Relaxed structures from a DFT study of an adlayer of (CH3)3CN on Mo(111)

They can include metastable forms and reference structures, such as a clean host or a free molecule. Learned potentials proposed many of the starting structures, and made any amorphous part.

A slab (C28H63Mo108N7), relaxed in rev-vdW-DF2 with the first 54 atoms held:
206
Lattice="13.3588 0 0 -6.6794 11.5691 0 0 0 30" pbc="T T F"
Mo 0 2.571 6
Mo 4.453 2.571 6
Mo 8.906 2.571 6
Mo -2.226 6.427 6
Mo 2.227 6.427 6
Mo 6.679 6.427 6
Mo -4.453 10.284 6
Mo 0 10.284 6
Mo 4.453 10.284 6
Mo 2.227 1.286 6.909
Mo 6.679 1.286 6.909
Mo 11.132 1.286 6.909
Mo 0 5.142 6.909
Mo 4.453 5.142 6.909
Mo 8.906 5.142 6.909
Mo -2.226 8.998 6.909
Mo 2.226 8.998 6.909
Mo 6.679 8.998 6.909
Mo 0 0 7.818
Mo 4.453 0 7.818
Mo 8.906 0 7.818
Mo -2.227 3.856 7.818
Mo 2.226 3.856 7.818
Mo 6.679 3.856 7.818
Mo -4.453 7.713 7.818
Mo 0 7.713 7.818
Mo 4.453 7.713 7.818
Mo 0 2.571 8.727
Mo 4.453 2.571 8.727
Mo 8.906 2.571 8.727
Mo -2.226 6.427 8.727
Mo 2.227 6.427 8.727
Mo 6.679 6.427 8.727
Mo -4.453 10.284 8.727
Mo 0 10.284 8.727
Mo 4.453 10.284 8.727
Mo 2.227 1.286 9.636
Mo 6.679 1.286 9.636
Mo 11.132 1.286 9.636
Mo 0 5.142 9.636
Mo 4.453 5.142 9.636
Mo 8.906 5.142 9.636
Mo -2.226 8.998 9.636
Mo 2.226 8.998 9.636
Mo 6.679 8.998 9.636
Mo 0 0 10.545
Mo 4.453 0 10.545
Mo 8.906 0 10.545
Mo -2.227 3.856 10.545
Mo 2.226 3.856 10.545
Mo 6.679 3.856 10.545
Mo -4.453 7.713 10.545
Mo 0 7.713 10.545
Mo 4.453 7.713 10.545
Mo -4.453 10.299 11.439
Mo -0.003 10.285 11.444
Mo -0.006 2.575 11.498
Mo 4.455 2.583 11.48
Mo 8.919 2.581 11.496
Mo -2.231 6.41 11.471
Mo 2.204 6.416 11.465
Mo 6.678 6.41 11.462
Mo 4.459 10.288 11.457
Mo -2.232 8.989 12.308
Mo 6.665 9 12.296
Mo 2.236 1.302 12.354
Mo 6.703 1.318 12.396
Mo 11.139 1.287 12.439
Mo 0.006 5.145 12.386
Mo 4.439 5.141 12.373
Mo 8.903 5.117 12.422
Mo 2.226 8.976 12.351
Mo -4.473 7.746 13.243
Mo 4.442 0.019 13.253
Mo 2.234 3.856 13.323
Mo -0.038 7.702 13.326
Mo 4.419 7.676 13.257
Mo -6.642 11.563 13.333
Mo 2.247 11.563 13.25
Mo -2.208 3.856 13.381
Mo 6.684 3.87 13.357
Mo -4.438 10.328 14.103
Mo 0.052 10.304 14.092
Mo 0.019 2.572 14.214
Mo 4.442 2.593 14.224
Mo -2.229 6.435 14.187
Mo 6.659 6.425 14.171
Mo 4.44 10.282 14.189
Mo 2.19 6.384 14.264
Mo 8.924 2.464 14.375
Mo 6.589 8.924 14.919
Mo 6.686 1.214 14.989
Mo -2.331 8.977 14.966
Mo 2.191 8.967 14.977
Mo 11.2 1.142 15.101
Mo 8.896 5.332 15.052
Mo 2.269 1.25 15.175
Mo -0.034 5.201 15.202
Mo 4.494 5.171 15.192
Mo 4.319 7.726 15.75
Mo 2.215 3.939 15.803
Mo -4.595 7.962 15.809
Mo -2.017 11.395 15.756
Mo 6.777 3.892 15.938
Mo 11.046 3.9 15.902
Mo -0.118 8.059 15.851
Mo -6.445 11.28 15.986
Mo 2.304 11.303 16.04
N 8.916 3.578 16.286
N 7.408 9.347 16.847
N -1.416 9.645 16.781
N 1.532 0.861 16.982
N 5.333 4.713 17.046
N -0.928 4.867 16.986
H 0.792 3.442 17.383
H 7.574 6.691 17.413
H 5.51 7.259 17.408
H 4.915 9.043 17.434
H 7.796 1.301 17.657
H 10.225 1.503 17.695
H 6.683 2.708 17.715
H 2.589 3.04 17.732
H 2.815 5.203 17.66
H -2.867 6.278 17.651
H 0.734 6.886 17.739
H -1.658 7.514 17.711
H 6.184 0.291 17.818
H 4.379 0.565 17.787
H -0.817 1.937 17.781
C 8.857 3.199 17.762
N 2.41 10.973 17.818
H 4.312 2.554 18.002
H 11.019 3.105 17.996
C 5.495 8.239 17.953
C 7.661 2.309 18.066
C 1.541 2.989 18.082
C 6.957 8.671 18.098
H -3.801 10.138 18.071
C 10.124 2.482 18.184
C -2.011 6.622 18.246
C 7.823 7.42 18.219
H 8.891 7.692 18.167
C -1.633 10.053 18.208
C 5.222 0.006 18.27
C 1.233 1.518 18.253
H 7.777 4.96 18.3
C -0.93 5.551 18.301
H 12.829 0.288 18.358
C 4.792 4.644 18.435
H 9.528 5.149 18.436
H 3.679 6.522 18.389
C -0.255 1.341 18.509
C 3.496 5.445 18.495
H 2.5 8.535 18.461
C 8.702 4.459 18.592
C 0.416 6.215 18.568
H 0.399 9.662 18.645
H 1.186 5.456 18.658
C -3.02 9.737 18.736
H -3.154 8.661 18.846
H 4.786 10.508 18.778
C 4.571 3.182 18.864
H 4.999 8.056 18.914
H 1.494 3.553 19.023
C -0.571 9.454 19.104
H 7.542 2.224 19.159
H 7.711 6.9 19.179
H -0.69 8.379 19.222
C 2.682 10.593 19.204
H 5.206 0.374 19.309
H 3.095 1.041 19.31
H 10.116 2.328 19.276
H 5.48 2.77 19.316
H -2.332 6.917 19.259
H 5.885 6.289 19.441
C 2.523 9.057 19.43
C 7.135 9.441 19.416
H 6.698 10.438 19.397
H 10.957 0.457 19.535
C 2.016 0.985 19.463
H -0.55 1.617 19.534
H -0.572 3.749 19.525
C -1.196 4.648 19.532
H 2.979 5.284 19.454
H 0.401 6.792 19.503
C 4.132 10.945 19.534
H 3.784 3.119 19.628
H -2.243 4.346 19.619
C 5.641 5.237 19.587
H 8.651 4.208 19.665
H -5.166 9.524 19.678
H -3.137 10.181 19.739
H -4.93 11.52 19.681
H 6.555 4.669 19.772
H 0.767 11.428 19.937
H 3.367 8.669 20.02
H 1.613 8.8 19.98
H -0.609 9.903 20.109
H 6.642 8.878 20.226
C 1.822 11.389 20.217
H 8.87 0.851 20.302
H 1.763 1.595 20.346
H -0.952 5.222 20.44
H 5.033 5.167 20.503
H 4.415 10.557 20.526
H 1.903 10.924 21.213

A slab (C28H63Mo108N7), relaxed in rev-vdW-DF2 with the first 54 atoms held:
206
Lattice="13.3588 0 0 -6.6794 11.5691 0 0 0 30" pbc="T T F"
Mo 0 2.571 6
Mo 4.453 2.571 6
Mo 8.906 2.571 6
Mo -2.226 6.427 6
Mo 2.227 6.427 6
Mo 6.679 6.427 6
Mo -4.453 10.284 6
Mo 0 10.284 6
Mo 4.453 10.284 6
Mo 2.227 1.286 6.909
Mo 6.679 1.286 6.909
Mo 11.132 1.286 6.909
Mo 0 5.142 6.909
Mo 4.453 5.142 6.909
Mo 8.906 5.142 6.909
Mo -2.226 8.998 6.909
Mo 2.226 8.998 6.909
Mo 6.679 8.998 6.909
Mo 0 0 7.818
Mo 4.453 0 7.818
Mo 8.906 0 7.818
Mo -2.227 3.856 7.818
Mo 2.226 3.856 7.818
Mo 6.679 3.856 7.818
Mo -4.453 7.713 7.818
Mo 0 7.713 7.818
Mo 4.453 7.713 7.818
Mo 0 2.571 8.727
Mo 4.453 2.571 8.727
Mo 8.906 2.571 8.727
Mo -2.226 6.427 8.727
Mo 2.227 6.427 8.727
Mo 6.679 6.427 8.727
Mo -4.453 10.284 8.727
Mo 0 10.284 8.727
Mo 4.453 10.284 8.727
Mo 2.227 1.286 9.636
Mo 6.679 1.286 9.636
Mo 11.132 1.286 9.636
Mo 0 5.142 9.636
Mo 4.453 5.142 9.636
Mo 8.906 5.142 9.636
Mo -2.226 8.998 9.636
Mo 2.226 8.998 9.636
Mo 6.679 8.998 9.636
Mo 0 0 10.545
Mo 4.453 0 10.545
Mo 8.906 0 10.545
Mo -2.227 3.856 10.545
Mo 2.226 3.856 10.545
Mo 6.679 3.856 10.545
Mo -4.453 7.713 10.545
Mo 0 7.713 10.545
Mo 4.453 7.713 10.545
Mo -4.449 10.294 11.432
Mo 4.453 10.285 11.45
Mo -0.014 2.581 11.488
Mo 4.462 2.586 11.476
Mo 8.917 2.578 11.494
Mo -2.223 6.416 11.469
Mo 2.215 6.421 11.465
Mo 6.678 6.409 11.452
Mo -0.002 10.28 11.484
Mo 2.218 1.298 12.338
Mo -2.216 8.994 12.347
Mo 6.662 8.998 12.291
Mo 6.706 1.291 12.418
Mo 11.134 1.291 12.421
Mo 0.017 5.144 12.383
Mo 4.434 5.14 12.369
Mo 8.917 5.113 12.416
Mo 2.208 8.993 12.392
Mo 4.435 0.024 13.222
Mo 8.861 7.736 13.229
Mo 2.226 3.863 13.344
Mo 6.689 3.883 13.337
Mo -0.004 7.693 13.317
Mo 4.445 7.674 13.266
Mo -6.655 11.563 13.287
Mo 2.239 11.56 13.264
Mo -2.205 3.869 13.369
Mo -4.455 10.33 14.1
Mo -0.003 2.564 14.193
Mo 4.427 2.603 14.184
Mo -2.209 6.423 14.193
Mo 6.668 6.399 14.162
Mo 4.457 10.283 14.174
Mo 2.215 6.382 14.27
Mo 8.947 2.48 14.39
Mo 0.073 10.322 14.443
Mo -2.393 8.94 14.945
Mo 6.618 8.95 14.939
Mo 6.701 1.321 14.993
Mo 8.922 5.335 15.038
Mo 2.304 8.957 15.007
Mo 11.194 1.18 15.066
Mo 2.195 1.283 15.156
Mo 4.489 5.147 15.179
Mo 0.015 5.158 15.214
Mo -2.2 11.512 15.629
Mo -0.037 7.942 15.744
Mo 4.37 7.696 15.778
Mo -4.58 7.979 15.812
Mo 6.784 11.286 15.848
Mo 2.226 3.784 15.884
Mo -2.261 3.922 15.928
Mo 6.801 3.886 15.937
Mo 2.363 11.364 16.034
N 8.96 3.609 16.283
N -1.058 9.8 16.363
N 7.444 9.426 16.858
N 1.999 2.122 16.991
N 5.325 4.673 17.006
N -0.838 4.85 17.038
H -0.507 1.882 17.377
H 7.775 6.82 17.47
H 5.631 7.331 17.464
H -1.404 7.488 17.473
H 4.765 0.779 17.617
H -2.752 6.424 17.616
H 4.962 9.063 17.555
H -3.432 10.302 17.617
H 6.541 0.435 17.666
H 6.841 2.652 17.697
H 10.319 1.621 17.766
C 8.96 3.311 17.777
H 2.721 5.028 17.777
C -1.269 10.185 17.818
N 2.521 11.056 17.816
H 0.064 0.201 17.88
H 8.05 1.36 17.907
H 0.953 6.675 17.858
C 5.564 0.123 18.043
H 11.167 3.2 18.012
C 5.597 8.289 18.043
H -2.818 8.714 18.013
C 0.031 1.29 18.133
H 3.876 2.697 18.065
H 3.66 6.481 18.067
C -1.843 6.732 18.148
C 7.048 8.775 18.139
C 7.814 2.395 18.17
C 10.245 2.621 18.215
H 7.772 5.016 18.219
H 9.5 5.359 18.245
C -2.673 9.773 18.217
C 1.447 1.823 18.321
C -0.884 5.577 18.343
C 7.949 7.554 18.297
H -4.356 7.861 18.335
C 4.79 4.636 18.389
C 3.506 5.453 18.433
H 0.749 9.962 18.372
C 8.748 4.62 18.51
H -0.165 8.464 18.523
H 2.768 8.605 18.489
H 0.687 3.775 18.579
H 4.935 10.762 18.62
H -4.421 11.426 18.552
C 0.468 6.191 18.729
C -0.21 9.539 18.674
C 4.521 3.191 18.801
H 5.46 2.642 18.885
H 5.145 8.052 19.015
H 5.513 0.34 19.124
C 2.251 0.794 19.105
H -0.532 1.314 19.075
H 1.153 5.446 19.124
H -2.081 7.216 19.109
C 1.294 3.079 19.158
H 7.773 7.003 19.232
C 2.855 10.686 19.194
H 3.28 1.115 19.288
H 7.642 2.458 19.257
H 10.232 2.513 19.313
H 6.072 6.196 19.29
H -2.851 9.965 19.288
H 2.248 3.539 19.403
C 2.706 9.154 19.441
C 7.269 9.59 19.425
H 6.797 10.572 19.418
C 5.694 5.199 19.509
H 3.106 5.514 19.456
H 0.323 6.934 19.526
C 4.309 11.08 19.459
H 11.076 0.596 19.555
H 8.754 4.468 19.602
H -2.482 4.757 19.638
C -1.392 4.806 19.598
H -5.018 9.723 19.609
H -1 3.792 19.681
H 6.533 4.533 19.729
H -0.394 9.728 19.745
H 4.054 3.158 19.797
H 1.752 8.9 19.914
H 1.772 0.615 20.082
H 0.783 2.848 20.106
H 3.5 8.798 20.114
H 0.937 11.346 20.089
C 2.015 11.446 20.25
H 8.946 0.946 20.255
H 6.854 9.027 20.278
H 5.091 5.268 20.428
H 4.679 10.624 20.391
H -1.062 5.362 20.49
H 2.253 11.044 21.248

A slab (C32H72Mo108N8), relaxed in rev-vdW-DF2 with the first 54 atoms held:
220
Lattice="13.3588 0 0 -6.6794 11.5691 0 0 0 30" pbc="T T F"
Mo 0 2.571 6
Mo 4.453 2.571 6
Mo 8.906 2.571 6
Mo -2.226 6.427 6
Mo 2.227 6.427 6
Mo 6.679 6.427 6
Mo -4.453 10.284 6
Mo 0 10.284 6
Mo 4.453 10.284 6
Mo 2.227 1.286 6.909
Mo 6.679 1.286 6.909
Mo 11.132 1.286 6.909
Mo 0 5.142 6.909
Mo 4.453 5.142 6.909
Mo 8.906 5.142 6.909
Mo -2.226 8.998 6.909
Mo 2.226 8.998 6.909
Mo 6.679 8.998 6.909
Mo 0 0 7.818
Mo 4.453 0 7.818
Mo 8.906 0 7.818
Mo -2.227 3.856 7.818
Mo 2.226 3.856 7.818
Mo 6.679 3.856 7.818
Mo -4.453 7.713 7.818
Mo 0 7.713 7.818
Mo 4.453 7.713 7.818
Mo 0 2.571 8.727
Mo 4.453 2.571 8.727
Mo 8.906 2.571 8.727
Mo -2.226 6.427 8.727
Mo 2.227 6.427 8.727
Mo 6.679 6.427 8.727
Mo -4.453 10.284 8.727
Mo 0 10.284 8.727
Mo 4.453 10.284 8.727
Mo 2.227 1.286 9.636
Mo 6.679 1.286 9.636
Mo 11.132 1.286 9.636
Mo 0 5.142 9.636
Mo 4.453 5.142 9.636
Mo 8.906 5.142 9.636
Mo -2.226 8.998 9.636
Mo 2.226 8.998 9.636
Mo 6.679 8.998 9.636
Mo 0 0 10.545
Mo 4.453 0 10.545
Mo 8.906 0 10.545
Mo -2.227 3.856 10.545
Mo 2.226 3.856 10.545
Mo 6.679 3.856 10.545
Mo -4.453 7.713 10.545
Mo 0 7.713 10.545
Mo 4.453 7.713 10.545
Mo -0.006 2.577 11.481
Mo 4.47 2.578 11.454
Mo 8.91 2.555 11.456
Mo -2.241 6.42 11.468
Mo 2.223 6.431 11.468
Mo 6.667 6.429 11.478
Mo -4.454 10.289 11.457
Mo 0.014 10.282 11.457
Mo 4.46 10.272 11.473
Mo 6.71 1.28 12.331
Mo 8.891 5.142 12.322
Mo 2.24 1.281 12.38
Mo 11.162 1.296 12.352
Mo -0.023 5.134 12.415
Mo 4.457 5.152 12.37
Mo -2.237 9.019 12.377
Mo 2.229 8.979 12.357
Mo 6.681 9.002 12.387
Mo 2.249 3.872 13.211
Mo -0.006 0.031 13.306
Mo 4.513 0.001 13.288
Mo 6.678 3.849 13.347
Mo 11.117 3.849 13.31
Mo -0.043 7.72 13.261
Mo 8.885 7.732 13.254
Mo 2.252 11.52 13.324
Mo 4.411 7.683 13.362
Mo 8.923 2.539 14.119
Mo 4.494 2.65 14.139
Mo -2.235 6.435 14.222
Mo 2.199 6.436 14.231
Mo 6.66 6.415 14.196
Mo 0.014 10.218 14.222
Mo 4.482 10.294 14.168
Mo -4.424 10.327 14.319
Mo -0.065 2.645 14.466
Mo 2.395 1.325 14.979
Mo 6.815 1.251 15.028
Mo 8.853 5.189 14.967
Mo 2.054 8.815 15.046
Mo 11.059 1.297 15.126
Mo -0.088 5.267 15.07
Mo -2.154 8.984 15.054
Mo 6.565 8.961 15.071
Mo 4.534 5.194 15.258
Mo 2.259 3.88 15.633
Mo 0.209 0.092 15.743
Mo 8.8 7.782 15.7
Mo 4.649 0.304 15.806
Mo 10.839 3.89 15.856
Mo 6.868 3.6 15.964
Mo 2.546 11.239 15.954
Mo 4.459 7.787 16.065
Mo -0.254 7.727 16.293
N -5.285 9.9 16.297
N 1.01 2.2 16.403
N 3.123 9.278 16.733
H -2.338 5.668 16.787
H -2.66 9.764 16.848
N 5.854 1.695 16.915
N 8.866 4.204 16.859
N 10.445 0.773 17.008
H 1.496 5.162 17.005
H 3.576 3.457 17.13
N 4.686 6.126 17.129
H 7.854 6.515 17.096
H -3.17 8.013 17.196
H -0.137 4.419 17.306
H -0.206 10.742 17.336
H -1.245 2.822 17.365
H 3.208 1.77 17.466
C -3.288 9.084 17.505
H 5.728 11.023 17.547
H 3.112 0.08 17.565
C 0.921 4.391 17.636
C -4.638 9.794 17.644
H -0.13 1.075 17.701
C 1.408 2.92 17.742
C 2.933 2.776 17.776
H 5.386 3.655 17.845
H 6.782 4.805 17.788
H 8.28 1.338 17.941
H 10.345 2.981 17.866
C -2.651 5.457 17.86
C 9.235 5.071 18.034
H 3.058 6.936 18.028
H -1.848 11.053 17.983
C 11.345 2.607 18.139
C 8.402 6.338 18.07
N -0.581 7.743 18.139
H 7.158 8.4 18.121
H 1.505 0.206 18.247
C 12.511 0.38 18.155
C 11.165 1.106 18.241
H -2.409 6.456 18.225
C 2.965 9.085 18.201
C -4.291 11.144 18.222
H 2.142 11.077 18.24
C -0.773 11.208 18.154
C 6.14 1.136 18.276
H 1.433 7.564 18.295
C 5.898 4.48 18.359
H -1.955 4.799 18.372
H 9.001 7.183 18.395
H 5.085 8.691 18.356
H -2.718 9.078 18.433
H 0.971 9.726 18.39
C 4.962 5.658 18.537
H 0.969 4.897 18.601
C 2.485 7.694 18.561
C 7.746 9.161 18.639
C 7.533 1.518 18.726
H 2.892 4.893 18.701
C 1.952 10.089 18.683
H 4.608 10.35 18.656
H 3.323 2.948 18.772
H 7.598 6.261 18.794
C 4.322 9.328 18.826
H 7.566 2.589 18.946
H 7.048 9.917 19.011
H 12.912 0.088 19.135
H -1.726 3.097 19.078
H -0.584 10.668 19.087
C 0.986 2.474 19.189
H 6.305 7.342 19.17
H -3.866 11.046 19.235
H 4.184 1.164 19.334
H 6.262 4.103 19.321
C 3.728 5.14 19.344
H -0.082 2.481 19.387
H 1.4 1.506 19.483
C 5.211 1.512 19.472
C 9.107 4.484 19.47
H 8.259 8.727 19.51
H 7.798 0.969 19.641
H 9.607 3.525 19.61
H -0.799 5.391 19.641
C 5.571 6.649 19.563
H 2.608 7.543 19.641
C -0.739 7.607 19.636
C 10.552 0.892 19.651
H 5.199 2.574 19.721
H -2.974 7.283 19.697
H 9.671 1.517 19.808
H 8.065 4.373 19.784
H 1.977 10.229 19.773
H 1.441 3.222 19.858
H 4.022 4.254 19.925
H 4.319 9.14 19.911
H 3.616 11.432 19.898
H 0.805 6.104 19.98
H 4.791 7.241 20.044
H 3.376 5.873 20.074
C -0.276 6.215 20.132
H 9.573 5.202 20.167
C -2.177 7.831 20.205
H -2.439 8.9 20.223
H 5.609 0.984 20.355
H 11.317 1.219 20.375
H 6.049 6.055 20.361
H 1.153 8.459 20.431
H -0.188 9.629 20.384
C 0.077 8.578 20.538
H -0.459 6.131 21.215
H -2.182 7.496 21.253
H -0.175 8.339 21.583

A slab (C32H72Mo108N8), relaxed in rev-vdW-DF2 with the first 54 atoms held:
220
Lattice="13.3588 0 0 -6.6794 11.5691 0 0 0 30" pbc="T T F"
Mo 0 2.571 6
Mo 4.453 2.571 6
Mo 8.906 2.571 6
Mo -2.226 6.427 6
Mo 2.227 6.427 6
Mo 6.679 6.427 6
Mo -4.453 10.284 6
Mo 0 10.284 6
Mo 4.453 10.284 6
Mo 2.227 1.286 6.909
Mo 6.679 1.286 6.909
Mo 11.132 1.286 6.909
Mo 0 5.142 6.909
Mo 4.453 5.142 6.909
Mo 8.906 5.142 6.909
Mo -2.226 8.998 6.909
Mo 2.226 8.998 6.909
Mo 6.679 8.998 6.909
Mo 0 0 7.818
Mo 4.453 0 7.818
Mo 8.906 0 7.818
Mo -2.227 3.856 7.818
Mo 2.226 3.856 7.818
Mo 6.679 3.856 7.818
Mo -4.453 7.713 7.818
Mo 0 7.713 7.818
Mo 4.453 7.713 7.818
Mo 0 2.571 8.727
Mo 4.453 2.571 8.727
Mo 8.906 2.571 8.727
Mo -2.226 6.427 8.727
Mo 2.227 6.427 8.727
Mo 6.679 6.427 8.727
Mo -4.453 10.284 8.727
Mo 0 10.284 8.727
Mo 4.453 10.284 8.727
Mo 2.227 1.286 9.636
Mo 6.679 1.286 9.636
Mo 11.132 1.286 9.636
Mo 0 5.142 9.636
Mo 4.453 5.142 9.636
Mo 8.906 5.142 9.636
Mo -2.226 8.998 9.636
Mo 2.226 8.998 9.636
Mo 6.679 8.998 9.636
Mo 0 0 10.545
Mo 4.453 0 10.545
Mo 8.906 0 10.545
Mo -2.227 3.856 10.545
Mo 2.226 3.856 10.545
Mo 6.679 3.856 10.545
Mo -4.453 7.713 10.545
Mo 0 7.713 10.545
Mo 4.453 7.713 10.545
Mo 6.681 6.426 11.441
Mo 4.467 10.285 11.434
Mo -0.016 2.593 11.476
Mo 4.459 2.556 11.467
Mo 8.919 2.551 11.463
Mo -2.214 6.428 11.469
Mo 2.203 6.443 11.459
Mo -4.451 10.296 11.495
Mo -0.006 10.275 11.493
Mo 11.153 1.299 12.342
Mo 8.925 5.134 12.33
Mo 2.208 8.995 12.341
Mo 2.21 1.293 12.392
Mo 6.682 1.252 12.399
Mo -0.019 5.132 12.386
Mo 4.464 5.127 12.373
Mo -2.239 8.998 12.415
Mo 6.724 9.009 12.377
Mo 6.725 3.868 13.246
Mo 4.448 7.693 13.216
Mo -0.009 0.057 13.299
Mo -2.246 3.895 13.35
Mo 2.205 3.924 13.273
Mo 8.88 7.687 13.267
Mo -2.247 11.55 13.299
Mo -0.023 7.699 13.353
Mo 2.287 11.515 13.362
Mo 4.538 10.25 14.05
Mo 8.915 2.515 14.128
Mo 4.462 2.574 14.193
Mo -2.258 6.409 14.228
Mo 2.226 6.364 14.175
Mo 6.735 6.426 14.178
Mo 0.01 2.65 14.266
Mo 0.065 10.323 14.382
Mo -4.519 10.278 14.455
Mo 6.744 1.314 14.967
Mo 11.142 1.388 15.036
Mo 2.223 1.568 15.008
Mo 4.514 5.097 14.982
Mo 2.231 8.873 15.006
Mo 6.665 8.927 15.008
Mo 8.876 5.272 15.053
Mo -2.413 8.848 15.074
Mo 0.013 5.166 15.225
Mo 6.858 3.758 15.727
Mo 4.464 7.798 15.727
Mo -2.377 11.431 15.687
Mo 10.784 3.817 15.914
Mo -0.1 7.801 15.926
Mo 6.516 11.555 15.904
Mo 2.865 11.127 15.968
Mo 2.607 3.888 16.201
N -0.919 9.811 16.233
N -4.656 11.528 16.232
Mo 8.889 7.708 16.318
N 8.718 4.192 16.793
N 11.333 0.3 16.901
N 3.308 9.137 16.862
N -0.053 6.123 16.985
H 3.615 6.353 17.022
H -0.029 1.627 17.18
H 5.897 4.76 17.291
H 2 6.961 17.397
H 5.743 7.95 17.357
H 6.536 10.206 17.367
H 6.883 0.395 17.486
H 6.764 2.404 17.579
C 1.602 0.08 17.673
H 8.822 0.517 17.705
H 5.125 0.568 17.692
H 1.529 2.223 17.673
H -0.072 3.693 17.674
H 1.439 9.966 17.672
C -0.715 10.058 17.697
H 10.182 2.667 17.752
H -2.256 4.779 17.761
H 7.008 6.092 17.754
C 3.018 6.93 17.791
C 0.83 1.395 17.851
N 3.069 3.828 17.989
C 6.725 5.062 18.002
H -5.364 9.524 17.995
C -5.941 10.455 18.033
C -0.673 11.548 18.004
H 8.422 2.109 18.09
H -1.398 2.601 18.06
C 7.972 4.165 18.083
H -2.441 6.482 18.148
C 3.573 8.305 18.111
H 0.684 8.424 18.05
H -2.785 9.423 18.085
H 3.313 1.177 18.206
N -4.437 7.801 18.204
C 0.599 9.517 18.188
C 10.941 0.727 18.298
C 7.558 2.722 18.293
C -0.387 5.678 18.349
H -1.581 8.213 18.299
C 5.1 8.159 18.267
C 10.988 2.236 18.381
C -1.889 5.58 18.432
C 9.518 0.228 18.529
H 5.081 2.605 18.49
C -1.767 9.282 18.453
H -3.191 10.991 18.52
C 2.813 0.268 18.561
C 0.156 4.288 18.569
H 1.239 4.321 18.644
H 3.056 6.253 18.637
H 2.845 10.721 18.645
H 5.532 9.07 18.684
H 0.457 1.464 18.875
H 5.32 7.325 18.941
H 6.21 5.016 18.969
H 6.96 10.602 19.009
H 6.11 0.149 19.089
H 9.095 5.632 19.079
H 7.183 2.518 19.304
C 8.748 4.626 19.295
H 0.663 9.711 19.269
H 9.062 0.667 19.431
H 10.825 2.593 19.41
C 3.448 3.668 19.419
H -2.16 5.256 19.439
C 11.677 0.177 19.545
C 4.676 2.733 19.495
H -0.28 3.826 19.468
H 9.592 3.973 19.522
C 0.13 6.518 19.538
H 1.219 6.604 19.506
H -1.692 9.504 19.528
H 5.088 10.658 19.524
H 2.518 0.418 19.607
H -0.304 7.517 19.612
C 3.12 8.648 19.567
H 12.658 0.617 19.736
H 4.605 5.557 19.654
C -4.47 7.955 19.732
H 2.048 8.559 19.738
H 7.173 6.558 19.826
H 4.424 1.746 19.9
H 3.458 9.62 19.935
H 1.83 2.229 19.957
H -5.089 10.096 20.01
H 5.453 3.16 20.144
H 8.09 4.643 20.179
C 3.836 4.974 20.169
H -2.343 7.489 20.155
H 3.604 7.896 20.21
H 6.776 8.244 20.207
C 7.539 7.462 20.307
H -3.362 9.821 20.285
H 11.055 0.429 20.42
C 2.359 3.084 20.375
H 2.962 5.613 20.357
C -4.357 9.382 20.366
H -0.132 5.982 20.465
C -3.334 7.237 20.534
H -3.428 6.154 20.591
H 1.62 3.837 20.67
H 4.234 4.689 21.156
H 2.872 2.75 21.291
H 7.654 7.255 21.383
H -4.558 9.253 21.44
H -3.385 7.602 21.57
